Relaxed structures from a DFT study of MeNCH2 adsorbed on hydroxylated α-Al2O3(0001), with 15.3 bridging OH per nm²

They can include metastable forms and reference structures, such as a clean host or a free molecule. Learned potentials proposed many of the starting structures, and made any amorphous part.

The free adsorbate (C2H5N), relaxed in r2SCAN+rVV10:
8
C2H5N
C -0.569 0.821 0.197
N 0.688 0.126 0.354
C 0.807 -1.003 -0.195
H -0.988 1.018 1.186
H -0.38 1.793 -0.262
H -1.305 0.271 -0.406
H 0.004 -1.475 -0.781
H 1.742 -1.549 -0.092

A slab (Al49C2H26NO84), relaxed in r2SCAN+rVV10 with the first 35 atoms held:
162
Lattice="12.5758 0 0 -6.2879 10.891 0 0 0 28" pbc="T T F"
Al 0.001 0 5
Al 8.085 1.556 5
Al 3.594 3.112 5
Al -0.897 4.668 5
Al 7.187 6.224 5
Al 2.696 7.78 5
Al -1.796 9.335 5
O 11.002 0.59 5.137
O 1.299 1.069 5.137
O 3.871 1.453 5.137
O 6.511 2.146 5.137
O 9.383 2.625 5.137
O -0.621 3.009 5.137
O 2.019 3.702 5.137
O 4.892 4.181 5.137
O 7.464 4.565 5.137
O -2.472 5.258 5.137
O 0.401 5.737 5.137
O 2.972 6.121 5.137
O 5.612 6.814 5.137
O -4.091 7.293 5.137
O -1.519 7.677 5.137
O 1.121 8.369 5.137
O 3.994 8.848 5.137
O 6.565 9.233 5.137
O -3.37 9.925 5.137
O -0.498 10.404 5.137
O 2.074 10.789 5.137
Al 5.391 1.038 6.002
Al 0.899 2.594 6.002
Al 8.984 4.149 6.002
Al 4.492 5.705 6.002
Al 0.001 7.261 6.002
Al -4.49 8.817 6.002
Al 3.594 10.373 6.002
Al 2.696 0.519 6.281
Al 10.78 2.075 6.28
Al 6.288 3.631 6.282
Al 1.798 5.186 6.281
Al -2.694 6.743 6.281
Al 5.391 8.299 6.281
Al 0.899 9.854 6.28
O 4.275 0.065 7.281
O 6.789 0.559 7.278
O 9.597 0.933 7.279
O -0.218 1.622 7.278
O 2.297 2.115 7.277
O 5.106 2.489 7.28
O 7.868 3.177 7.281
O 10.382 3.671 7.279
O 0.614 4.045 7.278
O 3.378 4.733 7.281
O 5.891 5.226 7.279
O 8.7 5.6 7.28
O -1.114 6.289 7.281
O 1.399 6.782 7.279
O 4.209 7.156 7.279
O 6.97 7.844 7.281
O -3.092 8.337 7.278
O -0.283 8.712 7.279
O 2.479 9.4 7.281
O 4.992 9.895 7.279
O -4.774 10.266 7.277
Al -0.896 4.666 8.15
Al 0.003 0 8.15
Al 8.085 1.554 8.15
Al 3.593 3.11 8.156
Al 7.187 6.222 8.151
Al 2.698 7.777 8.15
Al -1.796 9.334 8.15
Al 5.384 1.039 8.613
Al 0.897 2.593 8.611
Al 8.98 4.15 8.611
Al 4.49 5.703 8.613
Al -0.001 7.262 8.61
Al -4.494 8.818 8.612
Al 3.592 10.373 8.611
O 8.362 0.121 9.464
O 11.183 0.476 9.471
O 1.105 0.959 9.454
O 3.866 1.674 9.464
O 6.695 2.033 9.469
O 9.197 2.521 9.467
O -0.621 3.233 9.465
O 2.203 3.593 9.463
O 4.704 4.075 9.47
O 7.462 4.788 9.466
O -2.289 5.146 9.469
O 0.214 5.633 9.466
O 2.972 6.344 9.464
O 5.796 6.7 9.47
O 8.299 7.188 9.467
O -1.519 7.9 9.464
O 1.306 8.256 9.468
O 3.807 8.744 9.466
O 6.562 9.453 9.462
O -3.187 9.81 9.47
O -0.682 10.299 9.465
Al 2.688 0.515 10.395
Al 10.782 2.072 10.385
Al 6.286 3.629 10.389
Al 1.8 5.182 10.383
Al -2.694 6.742 10.383
Al 5.391 8.297 10.385
Al 0.902 9.853 10.382
Al 12.558 0.017 10.721
Al 8.062 1.577 10.721
Al 3.565 3.119 10.734
Al -0.921 4.688 10.72
Al 7.164 6.244 10.723
Al 2.674 7.798 10.721
Al -1.816 9.358 10.72
O 6.945 0.44 11.615
H 4.806 0.62 11.647
O 9.604 1.101 11.572
O -0.419 1.543 11.63
O 2.42 1.999 11.57
H 0.344 2.148 11.63
O 5.115 2.65 11.565
O 7.663 3.097 11.631
O -2.041 3.553 11.614
H 8.415 3.713 11.65
O 0.618 4.218 11.574
O 3.17 4.648 11.633
O 6.04 5.111 11.613
H 3.928 5.257 11.649
O 8.707 5.768 11.569
O -1.319 6.21 11.63
O 1.554 6.664 11.616
H -0.563 6.822 11.643
O 4.215 7.322 11.569
O 6.765 7.766 11.631
O -2.932 8.221 11.619
O -0.272 8.875 11.565
O 2.274 9.32 11.63
O 5.144 9.776 11.616
O -4.774 10.44 11.575
O -2.215 10.873 11.626
H 7.512 8.39 11.657
H 3.03 9.931 11.65
H 7.367 0.144 12.425
H -1.619 3.259 12.425
H 6.44 4.816 12.435
H 1.977 6.368 12.426
H -2.504 7.905 12.419
H 5.571 9.48 12.424
H 9.759 1.389 12.471
H 2.577 1.716 12.48
H 5.272 2.884 12.479
H 0.773 4.52 12.469
H 8.868 6.043 12.471
H 4.381 7.598 12.47
H -0.087 9.139 12.466
H -4.608 10.784 12.461
H -2.51 10.395 14.006
N 2.184 0.716 14.222
H 0.181 1.039 14.624
C -3.261 10.791 14.688
C 1.152 1.254 15.077
H 1.249 2.341 15.103
H -3.268 10.468 15.738
H 1.185 0.859 16.1

A slab (Al49C2H26NO84), relaxed in r2SCAN+rVV10 with the first 35 atoms held:
162
Lattice="12.5758 0 0 -6.2879 10.891 0 0 0 28" pbc="T T F"
Al 0.001 0 5
Al 8.085 1.556 5
Al 3.594 3.112 5
Al -0.897 4.668 5
Al 7.187 6.224 5
Al 2.696 7.78 5
Al -1.796 9.335 5
O 11.002 0.59 5.137
O 1.299 1.069 5.137
O 3.871 1.453 5.137
O 6.511 2.146 5.137
O 9.383 2.625 5.137
O -0.621 3.009 5.137
O 2.019 3.702 5.137
O 4.892 4.181 5.137
O 7.464 4.565 5.137
O -2.472 5.258 5.137
O 0.401 5.737 5.137
O 2.972 6.121 5.137
O 5.612 6.814 5.137
O -4.091 7.293 5.137
O -1.519 7.677 5.137
O 1.121 8.369 5.137
O 3.994 8.848 5.137
O 6.565 9.233 5.137
O -3.37 9.925 5.137
O -0.498 10.404 5.137
O 2.074 10.789 5.137
Al 5.391 1.038 6.002
Al 0.899 2.594 6.002
Al 8.984 4.149 6.002
Al 4.492 5.705 6.002
Al 0.001 7.261 6.002
Al -4.49 8.817 6.002
Al 3.594 10.373 6.002
Al 2.696 0.519 6.28
Al 10.78 2.075 6.281
Al 6.289 3.631 6.281
Al 1.797 5.187 6.281
Al -2.694 6.742 6.281
Al 5.39 8.298 6.281
Al 0.899 9.854 6.281
O 4.276 0.065 7.281
O 6.789 0.559 7.278
O 9.598 0.933 7.279
O -0.216 1.62 7.279
O 2.298 2.114 7.277
O 5.107 2.489 7.279
O 7.868 3.177 7.281
O 10.381 3.672 7.277
O 0.615 4.044 7.277
O 3.377 4.733 7.28
O 5.89 5.227 7.278
O 8.699 5.601 7.279
O -1.116 6.289 7.279
O 1.399 6.783 7.278
O 4.208 7.156 7.28
O 6.97 7.845 7.281
O -3.092 8.339 7.279
O -0.283 8.713 7.279
O 2.479 9.4 7.281
O 4.992 9.894 7.279
O -4.774 10.268 7.28
Al -1.794 9.334 8.15
Al 0.002 -0.001 8.15
Al 8.087 1.555 8.15
Al 3.594 3.11 8.15
Al -0.897 4.666 8.152
Al 7.187 6.222 8.15
Al 2.695 7.777 8.154
Al 5.388 1.038 8.61
Al 0.895 2.596 8.612
Al 8.982 4.151 8.611
Al 4.486 5.706 8.613
Al -0.002 7.26 8.611
Al -4.494 8.818 8.611
Al 3.591 10.372 8.612
O 8.361 0.12 9.464
O 11.186 0.477 9.469
O 1.113 0.966 9.466
O 3.871 1.676 9.464
O 6.695 2.033 9.469
O 9.196 2.52 9.466
O -0.629 3.228 9.454
O 2.207 3.587 9.466
O 4.708 4.076 9.466
O 7.463 4.789 9.464
O -2.29 5.145 9.47
O 0.209 5.631 9.458
O 2.968 6.342 9.466
O 5.796 6.701 9.47
O 8.299 7.189 9.467
O -1.519 7.901 9.465
O 1.304 8.258 9.468
O 3.806 8.743 9.469
O 6.565 9.457 9.465
O -3.187 9.814 9.469
O -0.684 10.301 9.467
Al 2.697 0.52 10.384
Al 10.781 2.075 10.384
Al 6.292 3.63 10.382
Al 1.786 5.177 10.397
Al -2.691 6.739 10.385
Al 5.39 8.298 10.386
Al 0.901 9.85 10.384
Al 12.555 0.024 10.722
Al 8.064 1.575 10.721
Al 3.573 3.135 10.721
Al -0.912 4.683 10.725
Al 7.165 6.245 10.721
Al 2.671 7.791 10.727
Al -1.819 9.355 10.72
O 6.944 0.441 11.616
H 4.826 0.6 11.644
O 9.604 1.099 11.569
O -0.421 1.546 11.627
O 2.458 1.999 11.619
H 0.32 2.177 11.645
O 5.117 2.653 11.566
O 7.664 3.097 11.63
O -2.043 3.554 11.614
H 8.421 3.708 11.649
O 0.622 4.21 11.55
O 3.179 4.656 11.628
O 6.046 5.109 11.615
H 3.924 5.281 11.636
O 8.706 5.768 11.57
O -1.318 6.212 11.632
O 1.533 6.669 11.594
H -0.555 6.816 11.634
O 4.216 7.321 11.569
O 6.765 7.766 11.631
O -2.942 8.222 11.612
H 7.518 8.381 11.649
O -0.28 8.884 11.576
O 2.273 9.317 11.632
O 5.144 9.78 11.613
H 3.029 9.929 11.648
O -4.767 10.438 11.57
O -2.216 10.877 11.631
H 7.367 0.148 12.427
H 2.884 1.693 12.424
H -1.626 3.272 12.432
H 6.466 4.813 12.427
H 1.837 6.356 12.449
H -2.528 7.929 12.426
H 5.551 9.488 12.432
H 9.773 1.377 12.468
H 5.298 2.916 12.468
H 0.775 4.421 12.49
H 8.868 6.042 12.472
H 4.378 7.583 12.475
H -0.126 9.193 12.468
H -4.608 10.719 12.47
H 3.08 4.218 14.16
N 1.134 4.874 14.24
H -0.236 6.358 14.327
C 0.584 5.845 14.828
C 2.241 4.186 14.859
H 1.971 3.134 14.984
H 2.529 4.609 15.829
H 0.902 6.199 15.818

A slab (Al49C2H26NO84), relaxed in r2SCAN+rVV10 with the first 35 atoms held:
162
Lattice="12.5758 0 0 -6.2879 10.891 0 0 0 28" pbc="T T F"
Al 0.001 0 5
Al 8.085 1.556 5
Al 3.594 3.112 5
Al -0.897 4.668 5
Al 7.187 6.224 5
Al 2.696 7.78 5
Al -1.796 9.335 5
O 11.002 0.59 5.137
O 1.299 1.069 5.137
O 3.871 1.453 5.137
O 6.511 2.146 5.137
O 9.383 2.625 5.137
O -0.621 3.009 5.137
O 2.019 3.702 5.137
O 4.892 4.181 5.137
O 7.464 4.565 5.137
O -2.472 5.258 5.137
O 0.401 5.737 5.137
O 2.972 6.121 5.137
O 5.612 6.814 5.137
O -4.091 7.293 5.137
O -1.519 7.677 5.137
O 1.121 8.369 5.137
O 3.994 8.848 5.137
O 6.565 9.233 5.137
O -3.37 9.925 5.137
O -0.498 10.404 5.137
O 2.074 10.789 5.137
Al 5.391 1.038 6.002
Al 0.899 2.594 6.002
Al 8.984 4.149 6.002
Al 4.492 5.705 6.002
Al 0.001 7.261 6.002
Al -4.49 8.817 6.002
Al 3.594 10.373 6.002
Al 2.696 0.52 6.28
Al 10.78 2.075 6.281
Al 6.289 3.631 6.281
Al 1.797 5.187 6.281
Al -2.694 6.742 6.28
Al 5.39 8.298 6.281
Al 0.899 9.854 6.281
O 4.276 0.066 7.281
O 6.789 0.559 7.279
O 9.598 0.933 7.279
O -0.216 1.62 7.279
O 2.298 2.114 7.277
O 5.107 2.489 7.279
O 7.868 3.177 7.281
O 10.381 3.672 7.277
O 0.615 4.044 7.277
O 3.377 4.733 7.28
O 5.891 5.227 7.278
O 8.699 5.601 7.279
O -1.116 6.289 7.279
O 1.399 6.783 7.278
O 4.208 7.156 7.28
O 6.97 7.845 7.281
O -3.092 8.339 7.279
O -0.283 8.713 7.279
O 2.479 9.4 7.281
O 4.992 9.894 7.279
O -4.774 10.268 7.279
Al -1.794 9.334 8.149
Al 0.002 -0.001 8.151
Al 8.087 1.555 8.15
Al 3.593 3.111 8.151
Al -0.897 4.667 8.152
Al 7.187 6.222 8.15
Al 2.695 7.777 8.154
Al 5.388 1.039 8.611
Al 0.895 2.596 8.612
Al 8.982 4.151 8.611
Al 4.486 5.707 8.613
Al -0.002 7.26 8.61
Al -4.494 8.818 8.611
Al 3.591 10.372 8.612
O 8.361 0.121 9.464
O 11.185 0.477 9.469
O 1.113 0.965 9.466
O 3.871 1.677 9.464
O 6.695 2.033 9.469
O 9.196 2.521 9.467
O -0.629 3.229 9.455
O 2.206 3.588 9.465
O 4.708 4.077 9.466
O 7.463 4.789 9.464
O -2.29 5.145 9.472
O 0.208 5.63 9.458
O 2.968 6.343 9.466
O 5.795 6.701 9.47
O 8.298 7.189 9.467
O -1.52 7.901 9.465
O 1.304 8.259 9.467
O 3.806 8.743 9.469
O 6.564 9.457 9.465
O -3.187 9.814 9.469
O -0.684 10.301 9.467
Al 2.696 0.521 10.385
Al 10.781 2.075 10.384
Al 6.29 3.63 10.384
Al 1.787 5.178 10.398
Al -2.693 6.739 10.384
Al 5.39 8.298 10.387
Al 0.901 9.851 10.384
Al 12.554 0.024 10.722
Al 8.063 1.576 10.721
Al 3.572 3.137 10.722
Al -0.911 4.683 10.725
Al 7.164 6.245 10.721
Al 2.671 7.792 10.727
Al -1.819 9.357 10.719
O 6.944 0.441 11.615
H 4.823 0.602 11.647
O 9.604 1.1 11.569
O -0.421 1.546 11.627
O 2.454 2 11.614
H 0.322 2.175 11.646
O 5.115 2.655 11.568
O 7.664 3.097 11.63
O -2.041 3.555 11.617
O 0.622 4.212 11.555
O 3.176 4.657 11.63
O 6.046 5.109 11.616
H 3.92 5.282 11.64
O 8.706 5.77 11.572
O -1.317 6.214 11.631
O 1.528 6.672 11.587
H -0.554 6.819 11.625
O 4.216 7.321 11.57
O 6.765 7.766 11.631
O -2.943 8.223 11.611
H 7.517 8.382 11.648
O -0.281 8.885 11.576
O 2.273 9.318 11.631
O 5.144 9.78 11.613
H 3.028 9.93 11.648
O -4.768 10.437 11.57
O -2.218 10.877 11.631
H 8.42 3.709 11.65
H 7.364 0.149 12.428
H 2.867 1.705 12.429
H -1.619 3.265 12.429
H 6.467 4.812 12.427
H -2.528 7.934 12.427
H 5.551 9.489 12.432
H 9.772 1.378 12.469
H 5.286 2.925 12.469
H 0.786 4.436 12.49
H 8.858 6.056 12.472
H 1.807 6.365 12.453
H 4.375 7.588 12.475
H -0.125 9.192 12.468
H -4.608 10.717 12.47
H -0.609 6.189 14.079
N 1.036 5.028 14.238
H 3.077 4.784 14.421
C 0.23 5.882 14.702
C 2.178 4.614 15.018
H 2.114 3.536 15.186
H 0.349 6.33 15.698
H 2.256 5.131 15.983

A slab (Al49C2H26NO84), relaxed in r2SCAN+rVV10 with the first 35 atoms held:
162
Lattice="12.5758 0 0 -6.2879 10.891 0 0 0 28" pbc="T T F"
Al 0.001 0 5
Al 8.085 1.556 5
Al 3.594 3.112 5
Al -0.897 4.668 5
Al 7.187 6.224 5
Al 2.696 7.78 5
Al -1.796 9.335 5
O 11.002 0.59 5.137
O 1.299 1.069 5.137
O 3.871 1.453 5.137
O 6.511 2.146 5.137
O 9.383 2.625 5.137
O -0.621 3.009 5.137
O 2.019 3.702 5.137
O 4.892 4.181 5.137
O 7.464 4.565 5.137
O -2.472 5.258 5.137
O 0.401 5.737 5.137
O 2.972 6.121 5.137
O 5.612 6.814 5.137
O -4.091 7.293 5.137
O -1.519 7.677 5.137
O 1.121 8.369 5.137
O 3.994 8.848 5.137
O 6.565 9.233 5.137
O -3.37 9.925 5.137
O -0.498 10.404 5.137
O 2.074 10.789 5.137
Al 5.391 1.038 6.002
Al 0.899 2.594 6.002
Al 8.984 4.149 6.002
Al 4.492 5.705 6.002
Al 0.001 7.261 6.002
Al -4.49 8.817 6.002
Al 3.594 10.373 6.002
Al 2.696 0.519 6.28
Al 10.78 2.075 6.281
Al 6.289 3.631 6.281
Al 1.797 5.187 6.281
Al -2.694 6.742 6.28
Al 5.39 8.298 6.282
Al 0.899 9.854 6.281
O 4.276 0.066 7.281
O 6.789 0.559 7.278
O 9.599 0.933 7.279
O -0.216 1.62 7.28
O 2.298 2.114 7.278
O 5.107 2.489 7.279
O 7.868 3.177 7.281
O 10.382 3.671 7.278
O 0.615 4.043 7.277
O 3.377 4.733 7.28
O 5.891 5.227 7.278
O 8.699 5.601 7.279
O -1.116 6.29 7.279
O 1.399 6.783 7.277
O 4.208 7.156 7.28
O 6.97 7.845 7.281
O -3.092 8.339 7.279
O -0.284 8.713 7.278
O 2.48 9.401 7.281
O 4.992 9.894 7.279
O -4.774 10.268 7.28
Al -1.794 9.334 8.149
Al 8.087 1.554 8.15
Al 3.594 3.11 8.15
Al -0.896 4.668 8.152
Al 7.187 6.222 8.15
Al 2.695 7.778 8.155
Al -6.286 10.89 8.151
Al 5.388 1.039 8.61
Al 0.896 2.595 8.612
Al 8.982 4.15 8.611
Al 4.486 5.707 8.612
Al -0.001 7.26 8.611
Al -4.494 8.818 8.611
Al 3.592 10.371 8.612
O 8.362 0.121 9.464
O 11.186 0.477 9.47
O 1.113 0.965 9.466
O 3.871 1.677 9.463
O 6.696 2.033 9.468
O 9.197 2.521 9.466
O -0.625 3.229 9.461
O 2.204 3.588 9.468
O 4.708 4.076 9.465
O 7.463 4.789 9.464
O -2.29 5.144 9.471
O 0.208 5.628 9.454
O 2.968 6.342 9.464
O 5.796 6.701 9.47
O 8.299 7.189 9.467
O -1.519 7.901 9.465
O 1.304 8.261 9.464
O 3.806 8.743 9.47
O 6.564 9.456 9.465
O -3.187 9.814 9.469
O -0.684 10.301 9.467
Al 2.696 0.52 10.384
Al 10.781 2.074 10.384
Al 6.291 3.63 10.381
Al 1.787 5.18 10.395
Al -2.691 6.739 10.384
Al 5.389 8.297 10.388
Al 0.901 9.85 10.383
Al 12.555 0.023 10.723
Al 8.064 1.575 10.72
Al 3.573 3.135 10.72
Al -0.914 4.685 10.725
Al 7.165 6.245 10.721
Al 2.669 7.789 10.731
Al -1.82 9.356 10.719
O 6.945 0.441 11.617
H 4.823 0.602 11.645
O 9.605 1.099 11.569
O -0.421 1.545 11.63
O 2.454 2 11.614
O 5.117 2.652 11.565
O 7.664 3.097 11.63
O -2.042 3.553 11.616
H 8.42 3.709 11.649
O 0.619 4.22 11.574
O 3.177 4.654 11.625
O 6.047 5.108 11.616
H 3.914 5.288 11.638
O 8.706 5.768 11.571
O -1.319 6.212 11.629
O 1.52 6.671 11.571
H -0.555 6.816 11.633
O 4.216 7.318 11.568
O 6.765 7.765 11.631
O -2.941 8.222 11.613
H 7.517 8.381 11.65
O -0.282 8.888 11.578
O 2.273 9.317 11.633
O 5.143 9.779 11.613
H 3.03 9.927 11.648
O -4.767 10.436 11.569
O -2.218 10.878 11.63
H 0.325 2.17 11.654
H 7.373 0.146 12.425
H 2.866 1.699 12.428
H -1.614 3.258 12.424
H 6.472 4.809 12.424
H -2.521 7.926 12.424
H 5.546 9.486 12.434
H 9.773 1.376 12.469
H 5.302 2.912 12.466
H 0.784 4.543 12.474
H 8.867 6.05 12.47
H 1.707 6.373 12.468
H 4.375 7.569 12.477
H -0.134 9.211 12.467
H -4.604 10.709 12.471
H 3.049 4.44 14.073
N 1.237 5.31 14.214
C 2.296 4.862 14.737
H 0.023 6.911 14.708
H -0.719 5.34 14.896
C 0.212 5.891 15.048
H 2.48 4.891 15.819
H 0.469 5.897 16.115
